Relaxed surfaces of Mg5Sr3Se8 (R-3m)

Miller indices refer to the conventional cell with roughly a = 4.1 Å, c = 80.0 Å. A slab's termination, or an adsorbate's site, needn't be the most stable one. Unless it was free, the lattice is the bulk crystal's, which may come from another functional.

A (1 0 -1 16) slab (20 Mg, 32 Se and 12 Sr atoms), relaxed in r2SCAN+rVV10 with the first 32 atoms held:
64
Lattice="4.0636 0 0 0 32.6053 0 0 0 24.4512" pbc="T T F"
Se 2.032 6.411 10.578
Se 2.032 18.563 10.63
Sr 0 4.15 10.734
Mg 0 8.294 10.687
Mg 0 20.446 10.739
Se 2.032 30.715 10.683
Mg 0 0 10.787
Se 2.032 10.226 10.761
Mg 0 12.159 10.834
Sr 0 16.303 10.787
Se 2.032 22.379 10.813
Sr 0 28.455 10.839
Se 2.032 1.89 10.891
Se 2.032 14.042 10.943
Mg 0 24.312 10.887
Se 2.032 26.195 10.996
Se 0 8.436 13.455
Se 0 20.589 13.508
Se 0 0.136 13.56
Sr 2.032 6.176 13.612
Mg 2.032 10.319 13.564
Se 0 12.252 13.638
Mg 2.032 22.472 13.617
Mg 2.032 2.026 13.664
Mg 2.032 14.185 13.712
Sr 2.032 18.328 13.664
Se 0 24.405 13.691
Sr 2.032 30.481 13.717
Se 0 3.916 13.768
Se 0 16.068 13.821
Mg 2.032 26.338 13.765
Se 0 28.221 13.874
Se 0 4.411 7.642
Se 0 16.578 7.693
Sr 2.032 2.066 7.779
Sr 2.032 14.245 7.828
Se 0 28.68 7.751
Se 0 8.261 7.923
Sr 2.032 26.368 7.884
Se 0 32.417 7.905
Mg 2.032 6.294 7.994
Se 0 12.003 7.966
Mg 2.032 18.452 8.046
Se 0 20.411 7.975
Se 0 24.136 8.019
Mg 2.032 30.554 8.078
Mg 2.032 10.169 8.162
Mg 2.032 22.31 8.214
Mg 0 12.321 16.237
Mg 0 24.462 16.289
Mg 0 4.077 16.373
Se 2.032 10.495 16.432
Mg 0 16.18 16.405
Se 2.032 2.214 16.546
Se 2.032 14.22 16.476
Se 2.032 22.628 16.485
Se 2.032 26.37 16.529
Mg 0 28.337 16.458
Sr 0 8.263 16.567
Sr 0 20.386 16.623
Se 2.032 5.951 16.7
Sr 0 32.565 16.672
Se 2.032 18.054 16.759
Se 2.032 30.221 16.809

A (1 0 -1 10) slab (40 Mg, 64 Se and 24 Sr atoms), relaxed in r2SCAN+rVV10:
128
Lattice="8.1273 0 0 0 29.1279 0 0 0 28.2848" pbc="T T F"
Sr 8.122 8.033 7.372
Se 2.033 9.964 7.879
Se 6.094 9.976 7.881
Se 0.048 24.199 7.958
Se 4.016 24.197 7.96
Mg 6.097 22.98 8.15
Sr 2.032 26.357 8.361
Sr 6.095 26.419 8.365
Mg 4.057 11.539 8.676
Mg 0.005 11.555 8.689
Se 0.012 28.604 8.865
Se 4.052 28.603 8.865
Se 2.036 13.489 9.007
Se 6.099 13.497 9.008
Mg 4.075 15.221 9.541
Mg 8.118 15.216 9.6
Se 2.029 17.052 9.593
Se 6.099 17.095 9.597
Mg 2.03 1.112 9.721
Mg 6.098 1.117 9.713
Sr 0.045 19.255 9.866
Sr 4.018 19.257 9.852
Se 0.002 2.994 9.985
Se 4.064 2.991 9.984
Se -0.001 6.613 10.071
Se 6.096 21.497 10.139
Se 2.03 21.577 10.203
Mg 2.043 4.771 10.557
Mg 6.086 4.77 10.559
Se 4.065 6.55 10.645
Mg 0.154 23.553 10.645
Mg 3.909 23.552 10.646
Sr 2.064 8.824 10.73
Sr 6.065 8.826 10.73
Se 0.001 11.082 11.282
Se 4.065 11.093 11.267
Se 6.096 25.288 11.268
Se 2.032 25.369 11.297
Mg 2.022 12.937 11.655
Mg 6.108 12.936 11.657
Sr 4.081 27.524 11.782
Sr 8.111 27.526 11.782
Se 4.067 14.849 12.121
Se 0.001 14.836 12.203
Se 2.034 0.616 12.294
Se 6.094 0.632 12.282
Mg 6.096 16.766 12.347
Mg 2.032 16.754 12.358
Mg 0.004 2.484 12.675
Mg 4.061 2.483 12.669
Se 4.07 18.589 12.81
Se 8.123 18.572 12.839
Se 1.986 4.361 13.143
Se 6.145 4.361 13.147
Sr 2.034 20.854 13.117
Sr 6.095 20.864 13.118
Mg 4.064 6.288 13.355
Se 0.005 23.086 13.548
Se 4.06 23.087 13.548
Mg 0.002 6.249 13.587
Se 2.004 8.062 13.779
Se 6.126 8.061 13.779
Sr 0.001 10.33 14.146
Sr 4.065 10.294 14.139
Mg 6.096 24.872 14.086
Mg 2.032 24.88 14.199
Se 2.062 12.563 14.505
Se 6.067 12.562 14.506
Mg 4.065 14.376 14.698
Se 4.068 26.666 14.737
Se 8.124 26.666 14.737
Mg 0 14.336 14.93
Se 2.081 16.263 15.138
Se 6.05 16.263 15.142
Sr 2.032 28.888 15.167
Sr 6.097 28.898 15.168
Se 4.059 2.053 15.446
Se 0.007 2.035 15.475
Mg 4.068 18.14 15.61
Mg 8.124 18.141 15.616
Mg 2.033 3.859 15.938
Mg 6.096 3.87 15.927
Se 2.031 19.992 16.003
Se 6.098 20.008 15.991
Se 4.064 5.788 16.082
Se 0.003 5.775 16.164
Sr 0.017 22.228 16.503
Sr 4.047 22.226 16.502
Mg 2.045 7.688 16.628
Mg 6.085 7.687 16.63
Se 0.001 9.531 17.018
Se 4.065 9.542 17.002
Se 6.095 24.384 16.988
Se 2.033 24.464 17.017
Sr 2.001 11.798 17.554
Sr 6.127 11.8 17.555
Se 0.002 14.074 17.64
Mg 4.217 26.199 17.64
Mg 7.973 26.2 17.639
Mg 2.022 15.854 17.726
Mg 6.107 15.853 17.728
Se 6.093 28.175 18.082
Se 2.032 28.255 18.146
Se 4.063 14.011 18.214
Se 0.001 17.633 18.301
Se 4.066 17.63 18.299
Sr 4.109 1.369 18.418
Sr 8.082 1.367 18.433
Mg 2.034 19.507 18.572
Mg 6.094 19.512 18.564
Se 2.035 3.53 18.688
Se 6.092 3.572 18.691
Mg 0.011 5.403 18.743
Mg 4.055 5.408 18.685
Se 2.035 7.127 19.277
Se 6.1 7.135 19.278
Se 4.076 21.148 19.419
Se 8.115 21.15 19.419
Mg 4.069 9.07 19.596
Mg 8.121 9.085 19.609
Sr 2.032 23.333 19.92
Sr 6.096 23.395 19.924
Mg 2.033 26.772 20.135
Se 4.112 25.553 20.326
Se 8.08 25.555 20.324
Se 2.031 10.648 20.404
Se 6.096 10.66 20.406
Sr 4.058 12.591 20.913
